Relaxed surfaces of Y5Ir2O12 (C2/m)

Miller indices refer to the conventional cell with roughly a = 12.4 Å, b = 6.0 Å, c = 7.2 Å, beta = 107.0°. A slab's termination, or an adsorbate's site, needn't be the most stable one. Unless it was free, the lattice is the bulk crystal's, which may come from another functional.

A (100) slab (8 Ir, 48 O and 20 Y atoms), relaxed in RPBE:
76
Lattice="7.2978 0 0 0 12.0963 0 0 0 25.9942" pbc="T T F"
O 5.513 1.328 8.439
O 5.513 4.721 8.439
O 5.513 7.376 8.439
O 5.513 10.769 8.439
Y 0.193 0 8.467
Y 3.534 0 8.453
Y 0.193 6.048 8.466
Y 3.534 6.048 8.453
O 1.866 1.406 8.684
O 1.866 4.642 8.684
O 1.866 7.455 8.684
O 1.866 10.69 8.684
Ir 5.513 1.539 10.404
Y 1.861 3.024 10.355
O 4.207 3.024 10.387
O 6.816 3.024 10.388
Ir 5.513 4.51 10.404
Ir 5.513 7.587 10.404
Y 1.861 9.072 10.355
O 4.207 9.072 10.387
O 6.816 9.072 10.388
Ir 5.513 10.558 10.404
O 4.142 0 10.524
O 6.873 0 10.532
O 4.142 6.048 10.524
O 6.873 6.048 10.532
O 1.841 1.519 12.236
O 1.841 4.53 12.236
O 1.841 7.567 12.236
O 1.841 10.578 12.236
O 5.512 1.437 12.398
O 5.512 4.611 12.398
O 5.512 7.485 12.398
O 5.512 10.659 12.398
Y 3.559 0 12.785
Y 3.559 6.048 12.785
Y 0.1 0 12.873
Y 0.1 6.048 12.873
Y 1.771 3.024 13.971
Y 1.771 9.072 13.971
Y 5.615 3.024 14.055
Y 5.615 9.072 14.055
O 3.66 1.585 14.452
O 3.66 4.463 14.452
O 3.66 7.633 14.452
O 3.66 10.512 14.452
O 0.038 1.505 14.602
O 0.038 4.543 14.601
O 0.038 7.553 14.601
O 0.038 10.591 14.602
O 2.287 3.024 16.307
O 5.043 3.024 16.314
O 2.287 9.072 16.307
O 5.043 9.072 16.314
Ir 3.66 1.482 16.442
Ir 3.66 4.566 16.442
Ir 3.66 7.531 16.442
Ir 3.66 10.614 16.442
Y 0.014 0 16.491
O 2.349 0 16.465
O 4.977 0 16.464
Y 0.014 6.048 16.491
O 2.349 6.048 16.465
O 4.977 6.048 16.465
O 0.01 1.616 18.159
O 0.01 4.432 18.159
O 0.01 7.664 18.159
O 0.01 10.48 18.159
O 3.661 1.7 18.403
Y 1.677 3.024 18.372
Y 5.645 3.024 18.384
O 3.661 4.348 18.403
O 3.661 7.748 18.403
Y 1.677 9.072 18.372
Y 5.645 9.072 18.384
O 3.661 10.396 18.403

A (100) slab with N added as an adsorbate (8 Ir, 1 N, 48 O and 20 Y atoms), relaxed in RPBE with the first 50 atoms held:
77
Lattice="7.2978 0 0 0 12.0963 0 0 0 25.9942" pbc="T T F"
Y 0.193 0 7.217
Y 3.534 0 7.203
O 5.513 1.328 7.189
O 5.513 4.721 7.189
Y 0.193 6.048 7.216
Y 3.534 6.048 7.203
O 5.513 7.376 7.189
O 5.513 10.769 7.189
O 1.866 1.406 7.434
O 1.866 4.642 7.434
O 1.866 7.455 7.434
O 1.866 10.69 7.434
Y 1.861 3.024 9.105
O 4.207 3.024 9.137
O 6.816 3.024 9.138
Y 1.861 9.072 9.105
O 4.207 9.072 9.137
O 6.816 9.072 9.138
Ir 5.513 1.539 9.154
Ir 5.513 4.51 9.154
Ir 5.513 7.587 9.154
Ir 5.513 10.558 9.154
O 4.142 0 9.274
O 6.873 0 9.282
O 4.142 6.048 9.274
O 6.873 6.048 9.282
O 1.841 1.519 10.986
O 1.841 4.53 10.986
O 1.841 7.567 10.986
O 1.841 10.578 10.986
O 5.512 1.437 11.148
O 5.512 4.611 11.148
O 5.512 7.485 11.148
O 5.512 10.659 11.148
Y 3.559 0 11.535
Y 3.559 6.048 11.535
Y 0.1 0 11.623
Y 0.1 6.048 11.623
Y 1.771 3.024 12.721
Y 1.771 9.072 12.721
Y 5.615 3.024 12.805
Y 5.615 9.072 12.805
O 3.66 1.585 13.202
O 3.66 4.463 13.202
O 3.66 7.633 13.202
O 3.66 10.512 13.202
O 0.038 1.505 13.352
O 0.038 4.543 13.351
O 0.038 7.553 13.351
O 0.038 10.591 13.352
O 2.278 3.025 15.025
O 5.058 3.025 15.037
O 2.3 9.073 15.064
O 5.035 9.073 15.068
O 2.354 0.013 15.238
O 4.97 0.014 15.238
Ir 3.661 1.529 15.189
Ir 3.661 4.522 15.188
O 2.353 6.038 15.235
O 4.971 6.037 15.235
Y 0.016 6.089 15.22
Ir 3.661 7.514 15.194
Ir 3.662 10.632 15.194
Y 0.016 12.056 15.217
O 0.011 1.586 16.888
O 0.011 4.462 16.888
O 0.011 7.673 16.9
O 0.011 10.473 16.898
Y 1.585 3.024 17.071
Y 5.739 3.024 17.09
O 3.662 7.733 17.15
Y 1.689 9.074 17.133
Y 5.637 9.074 17.143
O 3.663 10.41 17.152
O 3.663 1.77 17.343
O 3.663 4.283 17.344
N 3.656 3.03 18.169

A (100) slab with N added as an adsorbate (8 Ir, 1 N, 48 O and 20 Y atoms, net moment 3 μB), relaxed in RPBE with the first 50 atoms held:
77
Lattice="7.2978 0 0 0 12.0963 0 0 0 25.9942" pbc="T T F"
Y 0.193 0 7.217
Y 3.534 0 7.203
O 5.513 1.328 7.189
O 5.513 4.721 7.189
Y 0.193 6.048 7.216
Y 3.534 6.048 7.203
O 5.513 7.376 7.189
O 5.513 10.769 7.189
O 1.866 1.406 7.434
O 1.866 4.642 7.434
O 1.866 7.455 7.434
O 1.866 10.69 7.434
Y 1.861 3.024 9.105
O 4.207 3.024 9.137
O 6.816 3.024 9.138
Y 1.861 9.072 9.105
O 4.207 9.072 9.137
O 6.816 9.072 9.138
Ir 5.513 1.539 9.154
Ir 5.513 4.51 9.154
Ir 5.513 7.587 9.154
Ir 5.513 10.558 9.154
O 4.142 0 9.274
O 6.873 0 9.282
O 4.142 6.048 9.274
O 6.873 6.048 9.282
O 1.841 1.519 10.986
O 1.841 4.53 10.986
O 1.841 7.567 10.986
O 1.841 10.578 10.986
O 5.512 1.437 11.148
O 5.512 4.611 11.148
O 5.512 7.485 11.148
O 5.512 10.659 11.148
Y 3.559 0 11.535
Y 3.559 6.048 11.535
Y 0.1 0 11.623
Y 0.1 6.048 11.623
Y 1.771 3.024 12.721
Y 1.771 9.072 12.721
Y 5.615 3.024 12.805
Y 5.615 9.072 12.805
O 3.66 1.585 13.202
O 3.66 4.463 13.202
O 3.66 7.633 13.202
O 3.66 10.512 13.202
O 0.038 1.505 13.352
O 0.038 4.543 13.351
O 0.038 7.553 13.351
O 0.038 10.591 13.352
O 5.152 0 14.715
O 2.374 2.94 15.097
O 5.089 3.049 15.072
O 5.09 9.048 15.072
O 2.376 9.157 15.097
O 2.382 -0.001 15.199
Ir 3.733 1.482 15.198
Ir 3.667 4.567 15.198
O 2.346 6.048 15.201
O 4.962 6.048 15.173
Ir 3.667 7.529 15.198
Ir 3.734 10.615 15.198
Y 0.237 0 15.299
Y 0 6.048 15.257
N 4.81 0 16.055
O 0.045 1.64 16.906
O 7.287 4.455 16.916
O 7.289 7.642 16.917
O 0.046 10.457 16.905
O 3.575 1.851 17.242
Y 5.628 3.025 17.158
Y 1.69 3.074 17.179
O 3.689 4.442 17.156
O 3.689 7.653 17.156
Y 1.691 9.024 17.179
Y 5.629 9.072 17.157
O 3.577 10.247 17.242

A (100) slab with N added as an adsorbate (8 Ir, 1 N, 48 O and 20 Y atoms, net moment 3 μB), relaxed in RPBE with the first 50 atoms held:
77
Lattice="7.2978 0 0 0 12.0963 0 0 0 25.9942" pbc="T T F"
Y 0.193 0 7.217
Y 3.534 0 7.203
O 5.513 1.328 7.189
O 5.513 4.721 7.189
Y 0.193 6.048 7.216
Y 3.534 6.048 7.203
O 5.513 7.376 7.189
O 5.513 10.769 7.189
O 1.866 1.406 7.434
O 1.866 4.642 7.434
O 1.866 7.455 7.434
O 1.866 10.69 7.434
Y 1.861 3.024 9.105
O 4.207 3.024 9.137
O 6.816 3.024 9.138
Y 1.861 9.072 9.105
O 4.207 9.072 9.137
O 6.816 9.072 9.138
Ir 5.513 1.539 9.154
Ir 5.513 4.51 9.154
Ir 5.513 7.587 9.154
Ir 5.513 10.558 9.154
O 4.142 0 9.274
O 6.873 0 9.282
O 4.142 6.048 9.274
O 6.873 6.048 9.282
O 1.841 1.519 10.986
O 1.841 4.53 10.986
O 1.841 7.567 10.986
O 1.841 10.578 10.986
O 5.512 1.437 11.148
O 5.512 4.611 11.148
O 5.512 7.485 11.148
O 5.512 10.659 11.148
Y 3.559 0 11.535
Y 3.559 6.048 11.535
Y 0.1 0 11.623
Y 0.1 6.048 11.623
Y 1.771 3.024 12.721
Y 1.771 9.072 12.721
Y 5.615 3.024 12.805
Y 5.615 9.072 12.805
O 3.66 1.585 13.202
O 3.66 4.463 13.202
O 3.66 7.633 13.202
O 3.66 10.512 13.202
O 0.038 1.505 13.352
O 0.038 4.543 13.351
O 0.038 7.553 13.351
O 0.038 10.591 13.352
O 2.316 3.126 15.066
O 5.011 3.128 15.073
O 2.213 6.047 15.097
O 5.11 6.048 15.103
O 2.316 8.969 15.065
O 5.012 8.967 15.073
Y 0.014 0.001 15.155
Ir 3.66 1.532 15.217
Ir 3.657 4.687 15.169
Y 0.011 6.05 15.224
Ir 3.657 7.408 15.169
Ir 3.66 10.562 15.218
O 2.398 0 15.305
O 4.927 0 15.302
O 0.01 1.595 16.851
O 0.009 10.503 16.85
O 0.011 4.414 16.97
O 0.009 7.683 16.967
Y 1.644 2.961 17.1
Y 5.677 2.963 17.114
Y 1.644 9.137 17.099
Y 5.677 9.135 17.114
O 3.662 1.964 17.278
O 3.675 4.914 17.285
O 3.677 7.18 17.285
O 3.661 10.13 17.282
N 3.702 6.047 17.982

A (100) slab with C added as an adsorbate (1 C, 8 Ir, 48 O and 20 Y atoms, net moment 3.9 μB), relaxed in RPBE with the first 50 atoms held:
77
Lattice="7.2978 0 0 0 12.0963 0 0 0 25.9942" pbc="T T F"
Y 0.193 0 7.217
Y 3.534 0 7.203
O 5.513 1.328 7.189
O 5.513 4.721 7.189
Y 0.193 6.048 7.216
Y 3.534 6.048 7.203
O 5.513 7.376 7.189
O 5.513 10.769 7.189
O 1.866 1.406 7.434
O 1.866 4.642 7.434
O 1.866 7.455 7.434
O 1.866 10.69 7.434
Y 1.861 3.024 9.105
O 4.207 3.024 9.137
O 6.816 3.024 9.138
Y 1.861 9.072 9.105
O 4.207 9.072 9.137
O 6.816 9.072 9.138
Ir 5.513 1.539 9.154
Ir 5.513 4.51 9.154
Ir 5.513 7.587 9.154
Ir 5.513 10.558 9.154
O 4.142 0 9.274
O 6.873 0 9.282
O 4.142 6.048 9.274
O 6.873 6.048 9.282
O 1.841 1.519 10.986
O 1.841 4.53 10.986
O 1.841 7.567 10.986
O 1.841 10.578 10.986
O 5.512 1.437 11.148
O 5.512 4.611 11.148
O 5.512 7.485 11.148
O 5.512 10.659 11.148
Y 3.559 0 11.535
Y 3.559 6.048 11.535
Y 0.1 0 11.623
Y 0.1 6.048 11.623
Y 1.771 3.024 12.721
Y 1.771 9.072 12.721
Y 5.615 3.024 12.805
Y 5.615 9.072 12.805
O 3.66 1.585 13.202
O 3.66 4.463 13.202
O 3.66 7.633 13.202
O 3.66 10.512 13.202
O 0.038 1.505 13.352
O 0.038 4.543 13.351
O 0.038 7.553 13.351
O 0.038 10.591 13.352
O 5.134 6.049 14.799
O 4.982 0 15.123
O 5.077 2.977 15.069
O 2.349 3.072 15.113
O 2.348 9.025 15.113
O 5.076 9.119 15.069
O 2.337 0 15.169
Ir 3.672 1.477 15.178
Ir 3.718 4.541 15.212
O 2.396 6.048 15.223
Ir 3.717 7.555 15.212
Ir 3.672 10.619 15.179
Y 7.289 0.001 15.307
Y 0.256 6.048 15.275
C 4.892 6.049 16.102
O 7.272 1.612 16.943
O 0.083 4.422 16.898
O 0.083 7.674 16.899
O 7.27 10.484 16.943
O 3.711 1.565 17.092
O 3.71 10.532 17.092
Y 1.689 2.997 17.198
Y 5.635 3.116 17.155
Y 5.637 8.98 17.154
Y 1.688 9.101 17.198
O 3.587 4.161 17.325
O 3.586 7.936 17.322

A (100) slab with C added as an adsorbate (1 C, 8 Ir, 48 O and 20 Y atoms, net moment 2.1 μB), relaxed in RPBE with the first 50 atoms held:
77
Lattice="7.2978 0 0 0 12.0963 0 0 0 25.9942" pbc="T T F"
Y 0.193 0 7.217
Y 3.534 0 7.203
O 5.513 1.328 7.189
O 5.513 4.721 7.189
Y 0.193 6.048 7.216
Y 3.534 6.048 7.203
O 5.513 7.376 7.189
O 5.513 10.769 7.189
O 1.866 1.406 7.434
O 1.866 4.642 7.434
O 1.866 7.455 7.434
O 1.866 10.69 7.434
Y 1.861 3.024 9.105
O 4.207 3.024 9.137
O 6.816 3.024 9.138
Y 1.861 9.072 9.105
O 4.207 9.072 9.137
O 6.816 9.072 9.138
Ir 5.513 1.539 9.154
Ir 5.513 4.51 9.154
Ir 5.513 7.587 9.154
Ir 5.513 10.558 9.154
O 4.142 0 9.274
O 6.873 0 9.282
O 4.142 6.048 9.274
O 6.873 6.048 9.282
O 1.841 1.519 10.986
O 1.841 4.53 10.986
O 1.841 7.567 10.986
O 1.841 10.578 10.986
O 5.512 1.437 11.148
O 5.512 4.611 11.148
O 5.512 7.485 11.148
O 5.512 10.659 11.148
Y 3.559 0 11.535
Y 3.559 6.048 11.535
Y 0.1 0 11.623
Y 0.1 6.048 11.623
Y 1.771 3.024 12.721
Y 1.771 9.072 12.721
Y 5.615 3.024 12.805
Y 5.615 9.072 12.805
O 3.66 1.585 13.202
O 3.66 4.463 13.202
O 3.66 7.633 13.202
O 3.66 10.512 13.202
O 0.038 1.505 13.352
O 0.038 4.543 13.351
O 0.038 7.553 13.351
O 0.038 10.591 13.352
O 2.324 3.23 15.044
O 5.044 3.246 15.032
Y 0.012 5.863 15.021
Y 0.093 0.048 15.139
O 5.102 9.035 15.084
O 2.279 9.06 15.123
Ir 3.684 1.636 15.225
Ir 3.665 4.798 15.15
O 2.197 6.176 15.238
Ir 3.677 7.546 15.207
Ir 3.687 10.648 15.233
O 2.365 0.081 15.316
O 4.955 0.117 15.322
O 5.131 6.165 15.326
O 0.111 1.68 16.831
O 7.247 4.53 16.886
O 7.257 10.289 17.017
Y 5.726 2.969 17.056
Y 1.701 3.186 17.119
Y 1.872 9.384 17.244
Y 5.34 9.372 17.187
O 3.661 2.165 17.297
O 3.771 7.526 17.475
O 3.635 10.583 17.463
O 3.009 5.415 17.932
C 2.791 6.665 17.927
O 1.697 7.254 18.283

A (100) slab (8 Ir, 48 O and 20 Y atoms), relaxed in RPBE with the first 50 atoms held:
76
Lattice="7.2978 0 0 0 12.0963 0 0 0 25.9942" pbc="T T F"
Y 0.193 0 7.217
Y 3.534 0 7.203
O 5.513 1.328 7.189
O 5.513 4.721 7.189
Y 0.193 6.048 7.216
Y 3.534 6.048 7.203
O 5.513 7.376 7.189
O 5.513 10.769 7.189
O 1.866 1.406 7.434
O 1.866 4.642 7.434
O 1.866 7.455 7.434
O 1.866 10.69 7.434
Y 1.861 3.024 9.105
O 4.207 3.024 9.137
O 6.816 3.024 9.138
Y 1.861 9.072 9.105
O 4.207 9.072 9.137
O 6.816 9.072 9.138
Ir 5.513 1.539 9.154
Ir 5.513 4.51 9.154
Ir 5.513 7.587 9.154
Ir 5.513 10.558 9.154
O 4.142 0 9.274
O 6.873 0 9.282
O 4.142 6.048 9.274
O 6.873 6.048 9.282
O 1.841 1.519 10.986
O 1.841 4.53 10.986
O 1.841 7.567 10.986
O 1.841 10.578 10.986
O 5.512 1.437 11.148
O 5.512 4.611 11.148
O 5.512 7.485 11.148
O 5.512 10.659 11.148
Y 3.559 0 11.535
Y 3.559 6.048 11.535
Y 0.1 0 11.623
Y 0.1 6.048 11.623
Y 1.771 3.024 12.721
Y 1.771 9.072 12.721
Y 5.615 3.024 12.805
Y 5.615 9.072 12.805
O 3.66 1.585 13.202
O 3.66 4.463 13.202
O 3.66 7.633 13.202
O 3.66 10.512 13.202
O 0.038 1.505 13.352
O 0.038 4.543 13.351
O 0.038 7.553 13.351
O 0.038 10.591 13.352
O 2.286 3.023 15.057
O 5.042 3.024 15.063
O 2.286 9.073 15.057
O 5.042 9.073 15.063
Y 0.013 0 15.236
O 2.348 0 15.216
O 4.977 0 15.216
Ir 3.659 1.482 15.193
Ir 3.659 4.566 15.194
Y 0.013 6.048 15.237
O 2.348 6.048 15.218
O 4.976 6.048 15.217
Ir 3.659 7.53 15.193
Ir 3.659 10.615 15.193
O 0.01 1.616 16.909
O 0.011 4.432 16.909
O 0.011 7.664 16.91
O 0.01 10.481 16.909
Y 1.675 3.024 17.122
Y 5.646 3.024 17.133
Y 1.674 9.073 17.122
Y 5.647 9.072 17.133
O 3.661 1.702 17.152
O 3.661 4.345 17.153
O 3.661 7.751 17.153
O 3.661 10.394 17.152

A (100) slab with O added as an adsorbate (8 Ir, 49 O and 20 Y atoms, net moment 0.5 μB), relaxed in RPBE with the first 50 atoms held:
77
Lattice="7.2978 0 0 0 12.0963 0 0 0 25.9942" pbc="T T F"
Y 0.193 0 7.217
Y 3.534 0 7.203
O 5.513 1.328 7.189
O 5.513 4.721 7.189
Y 0.193 6.048 7.216
Y 3.534 6.048 7.203
O 5.513 7.376 7.189
O 5.513 10.769 7.189
O 1.866 1.406 7.434
O 1.866 4.642 7.434
O 1.866 7.455 7.434
O 1.866 10.69 7.434
Y 1.861 3.024 9.105
O 4.207 3.024 9.137
O 6.816 3.024 9.138
Y 1.861 9.072 9.105
O 4.207 9.072 9.137
O 6.816 9.072 9.138
Ir 5.513 1.539 9.154
Ir 5.513 4.51 9.154
Ir 5.513 7.587 9.154
Ir 5.513 10.558 9.154
O 4.142 0 9.274
O 6.873 0 9.282
O 4.142 6.048 9.274
O 6.873 6.048 9.282
O 1.841 1.519 10.986
O 1.841 4.53 10.986
O 1.841 7.567 10.986
O 1.841 10.578 10.986
O 5.512 1.437 11.148
O 5.512 4.611 11.148
O 5.512 7.485 11.148
O 5.512 10.659 11.148
Y 3.559 0 11.535
Y 3.559 6.048 11.535
Y 0.1 0 11.623
Y 0.1 6.048 11.623
Y 1.771 3.024 12.721
Y 1.771 9.072 12.721
Y 5.615 3.024 12.805
Y 5.615 9.072 12.805
O 3.66 1.585 13.202
O 3.66 4.463 13.202
O 3.66 7.633 13.202
O 3.66 10.512 13.202
O 0.038 1.505 13.352
O 0.038 4.543 13.351
O 0.038 7.553 13.351
O 0.038 10.591 13.352
O 2.321 3.024 15.108
O 5.013 3.024 15.103
O 2.288 9.073 15.065
O 5.046 9.073 15.071
Y 0.015 0.025 15.212
Ir 3.661 1.513 15.211
Ir 3.661 4.536 15.212
Y 0.015 6.021 15.211
O 2.356 6.053 15.179
O 4.971 6.054 15.177
Ir 3.662 7.526 15.176
Ir 3.662 10.619 15.176
O 2.356 12.091 15.178
O 4.971 12.091 15.176
O 0.01 1.613 16.645
O 0.01 4.432 16.643
O 0.012 7.677 16.931
O 0.012 10.465 16.931
O 3.665 1.676 17.1
O 3.665 4.372 17.101
O 3.662 7.731 17.102
Y 1.652 9.07 17.142
O 3.662 10.416 17.099
Y 5.674 9.07 17.155
Y 1.523 3.023 17.409
Y 5.795 3.023 17.412
O 0.008 3.026 18.947

A (100) slab with O added as an adsorbate (8 Ir, 49 O and 20 Y atoms), relaxed in RPBE with the first 50 atoms held:
77
Lattice="7.2978 0 0 0 12.0963 0 0 0 25.9942" pbc="T T F"
Y 0.193 0 7.217
Y 3.534 0 7.203
O 5.513 1.328 7.189
O 5.513 4.721 7.189
Y 0.193 6.048 7.216
Y 3.534 6.048 7.203
O 5.513 7.376 7.189
O 5.513 10.769 7.189
O 1.866 1.406 7.434
O 1.866 4.642 7.434
O 1.866 7.455 7.434
O 1.866 10.69 7.434
Y 1.861 3.024 9.105
O 4.207 3.024 9.137
O 6.816 3.024 9.138
Y 1.861 9.072 9.105
O 4.207 9.072 9.137
O 6.816 9.072 9.138
Ir 5.513 1.539 9.154
Ir 5.513 4.51 9.154
Ir 5.513 7.587 9.154
Ir 5.513 10.558 9.154
O 4.142 0 9.274
O 6.873 0 9.282
O 4.142 6.048 9.274
O 6.873 6.048 9.282
O 1.841 1.519 10.986
O 1.841 4.53 10.986
O 1.841 7.567 10.986
O 1.841 10.578 10.986
O 5.512 1.437 11.148
O 5.512 4.611 11.148
O 5.512 7.485 11.148
O 5.512 10.659 11.148
Y 3.559 0 11.535
Y 3.559 6.048 11.535
Y 0.1 0 11.623
Y 0.1 6.048 11.623
Y 1.771 3.024 12.721
Y 1.771 9.072 12.721
Y 5.615 3.024 12.805
Y 5.615 9.072 12.805
O 3.66 1.585 13.202
O 3.66 4.463 13.202
O 3.66 7.633 13.202
O 3.66 10.512 13.202
O 0.038 1.505 13.352
O 0.038 4.543 13.351
O 0.038 7.553 13.351
O 0.038 10.591 13.352
O 2.282 3.034 15.058
O 5.049 3.031 15.064
Y 0.015 5.944 15.137
O 2.292 9.078 15.092
O 5.044 9.076 15.094
Y 0.014 0.025 15.221
O 2.351 0.012 15.211
O 4.976 0.011 15.21
Ir 3.659 1.49 15.194
Ir 3.661 4.577 15.196
O 2.346 6.062 15.216
O 4.984 6.059 15.212
Ir 3.661 7.546 15.207
Ir 3.661 10.617 15.192
O 0.008 7.691 16.784
O 0.012 10.537 16.824
O 0.01 1.643 16.93
O 0.011 4.452 16.86
O 3.664 1.713 17.147
Y 1.679 3.044 17.129
Y 5.645 3.047 17.139
O 3.668 7.785 17.137
O 3.66 4.354 17.16
Y 1.697 9.199 17.224
Y 5.628 9.206 17.232
O 3.659 10.439 17.184
O 0.016 7.998 18.265

A (100) slab with O added as an adsorbate (8 Ir, 49 O and 20 Y atoms, net moment 0.1 μB), relaxed in RPBE with the first 50 atoms held:
77
Lattice="7.2978 0 0 0 12.0963 0 0 0 25.9942" pbc="T T F"
Y 0.193 0 7.217
Y 3.534 0 7.203
O 5.513 1.328 7.189
O 5.513 4.721 7.189
Y 0.193 6.048 7.216
Y 3.534 6.048 7.203
O 5.513 7.376 7.189
O 5.513 10.769 7.189
O 1.866 1.406 7.434
O 1.866 4.642 7.434
O 1.866 7.455 7.434
O 1.866 10.69 7.434
Y 1.861 3.024 9.105
O 4.207 3.024 9.137
O 6.816 3.024 9.138
Y 1.861 9.072 9.105
O 4.207 9.072 9.137
O 6.816 9.072 9.138
Ir 5.513 1.539 9.154
Ir 5.513 4.51 9.154
Ir 5.513 7.587 9.154
Ir 5.513 10.558 9.154
O 4.142 0 9.274
O 6.873 0 9.282
O 4.142 6.048 9.274
O 6.873 6.048 9.282
O 1.841 1.519 10.986
O 1.841 4.53 10.986
O 1.841 7.567 10.986
O 1.841 10.578 10.986
O 5.512 1.437 11.148
O 5.512 4.611 11.148
O 5.512 7.485 11.148
O 5.512 10.659 11.148
Y 3.559 0 11.535
Y 3.559 6.048 11.535
Y 0.1 0 11.623
Y 0.1 6.048 11.623
Y 1.771 3.024 12.721
Y 1.771 9.072 12.721
Y 5.615 3.024 12.805
Y 5.615 9.072 12.805
O 3.66 1.585 13.202
O 3.66 4.463 13.202
O 3.66 7.633 13.202
O 3.66 10.512 13.202
O 0.038 1.505 13.352
O 0.038 4.543 13.351
O 0.038 7.553 13.351
O 0.038 10.591 13.352
O 2.313 3.032 15.077
O 5.038 3.025 15.1
O 2.29 9.072 15.06
O 5.053 9.068 15.063
Ir 3.686 1.472 15.205
Ir 3.676 4.569 15.18
Y 0.021 6.029 15.246
O 2.354 6.047 15.198
O 4.99 6.052 15.193
Ir 3.667 7.532 15.191
Ir 3.675 10.603 15.175
O 5.007 12.042 15.163
O 2.366 12.093 15.198
Y 0.018 0.017 15.256
O 0.018 1.638 16.883
O 0.012 7.655 16.898
O 0.026 10.467 16.917
O 0.015 4.441 16.971
O 3.672 4.39 17.093
Y 1.678 9.049 17.128
Y 5.662 9.062 17.139
O 3.658 10.394 17.107
O 4.081 1.252 17.199
Y 1.672 3.029 17.151
Y 5.64 3.045 17.228
O 3.679 7.756 17.157
O 3.541 2.048 18.304

A (100) slab with O added as an adsorbate (8 Ir, 49 O and 20 Y atoms, net moment 2 μB), relaxed in RPBE with the first 50 atoms held:
77
Lattice="7.2978 0 0 0 12.0963 0 0 0 25.9942" pbc="T T F"
Y 0.193 0 7.217
Y 3.534 0 7.203
O 5.513 1.328 7.189
O 5.513 4.721 7.189
Y 0.193 6.048 7.216
Y 3.534 6.048 7.203
O 5.513 7.376 7.189
O 5.513 10.769 7.189
O 1.866 1.406 7.434
O 1.866 4.642 7.434
O 1.866 7.455 7.434
O 1.866 10.69 7.434
Y 1.861 3.024 9.105
O 4.207 3.024 9.137
O 6.816 3.024 9.138
Y 1.861 9.072 9.105
O 4.207 9.072 9.137
O 6.816 9.072 9.138
Ir 5.513 1.539 9.154
Ir 5.513 4.51 9.154
Ir 5.513 7.587 9.154
Ir 5.513 10.558 9.154
O 4.142 0 9.274
O 6.873 0 9.282
O 4.142 6.048 9.274
O 6.873 6.048 9.282
O 1.841 1.519 10.986
O 1.841 4.53 10.986
O 1.841 7.567 10.986
O 1.841 10.578 10.986
O 5.512 1.437 11.148
O 5.512 4.611 11.148
O 5.512 7.485 11.148
O 5.512 10.659 11.148
Y 3.559 0 11.535
Y 3.559 6.048 11.535
Y 0.1 0 11.623
Y 0.1 6.048 11.623
Y 1.771 3.024 12.721
Y 1.771 9.072 12.721
Y 5.615 3.024 12.805
Y 5.615 9.072 12.805
O 3.66 1.585 13.202
O 3.66 4.463 13.202
O 3.66 7.633 13.202
O 3.66 10.512 13.202
O 0.038 1.505 13.352
O 0.038 4.543 13.351
O 0.038 7.553 13.351
O 0.038 10.591 13.352
O 2.299 3.027 15.097
O 5.037 3.007 15.079
O 2.292 9.069 15.058
O 5.052 9.072 15.065
Y 0.019 0.02 15.243
Ir 3.66 1.475 15.175
Ir 3.66 4.572 15.2
O 2.332 6.095 15.161
O 4.956 6.051 15.211
Ir 3.663 7.536 15.176
Ir 3.663 10.611 15.192
O 2.344 12.093 15.197
O 4.981 12.093 15.199
Y 0.039 6.027 15.256
O 0.018 4.409 16.878
O 0.006 7.678 16.914
O 0.018 10.491 16.898
O 0.016 1.604 16.975
O 3.661 1.667 17.091
O 3.668 7.762 17.106
Y 1.672 9.085 17.127
Y 5.656 9.098 17.141
Y 1.693 2.994 17.221
Y 5.66 3.018 17.164
O 3.258 4.777 17.188
O 3.66 10.396 17.156
O 3.805 4.013 18.315

A (100) slab with CO added as an adsorbate (1 C, 8 Ir, 49 O and 20 Y atoms, net moment 2 μB), relaxed in RPBE with the first 50 atoms held:
78
Lattice="7.2978 0 0 0 12.0963 0 0 0 25.9942" pbc="T T F"
Y 0.193 0 7.217
Y 3.534 0 7.203
O 5.513 1.328 7.189
O 5.513 4.721 7.189
Y 0.193 6.048 7.216
Y 3.534 6.048 7.203
O 5.513 7.376 7.189
O 5.513 10.769 7.189
O 1.866 1.406 7.434
O 1.866 4.642 7.434
O 1.866 7.455 7.434
O 1.866 10.69 7.434
Y 1.861 3.024 9.105
O 4.207 3.024 9.137
O 6.816 3.024 9.138
Y 1.861 9.072 9.105
O 4.207 9.072 9.137
O 6.816 9.072 9.138
Ir 5.513 1.539 9.154
Ir 5.513 4.51 9.154
Ir 5.513 7.587 9.154
Ir 5.513 10.558 9.154
O 4.142 0 9.274
O 6.873 0 9.282
O 4.142 6.048 9.274
O 6.873 6.048 9.282
O 1.841 1.519 10.986
O 1.841 4.53 10.986
O 1.841 7.567 10.986
O 1.841 10.578 10.986
O 5.512 1.437 11.148
O 5.512 4.611 11.148
O 5.512 7.485 11.148
O 5.512 10.659 11.148
Y 3.559 0 11.535
Y 3.559 6.048 11.535
Y 0.1 0 11.623
Y 0.1 6.048 11.623
Y 1.771 3.024 12.721
Y 1.771 9.072 12.721
Y 5.615 3.024 12.805
Y 5.615 9.072 12.805
O 3.66 1.585 13.202
O 3.66 4.463 13.202
O 3.66 7.633 13.202
O 3.66 10.512 13.202
O 0.038 1.505 13.352
O 0.038 4.543 13.351
O 0.038 7.553 13.351
O 0.038 10.591 13.352
O 2.35 3.093 15.005
O 2.28 9.131 15.019
O 5.072 3.049 15.056
O 5.003 9.073 15.088
O 2.355 0.036 15.238
O 4.98 0.039 15.233
Ir 3.674 1.529 15.184
Ir 3.69 4.601 15.229
Y 0.123 6.046 15.225
Ir 3.555 7.58 15.243
Ir 3.665 10.645 15.194
Y 0.006 12.011 15.2
O 2.346 6.059 15.284
O 5.097 6.117 15.967
O 0.14 7.715 16.755
O 0.105 1.541 16.883
O 0.044 4.357 16.866
O 7.201 10.486 16.928
Y 5.73 2.849 17.092
Y 1.685 2.949 17.062
Y 1.662 9.182 17.131
O 3.707 10.462 17.127
O 3.684 1.89 17.214
O 3.505 7.879 17.214
Y 5.648 8.924 17.162
C 4.854 5.821 17.335
O 4.049 4.77 17.392
O 5.397 6.388 18.271
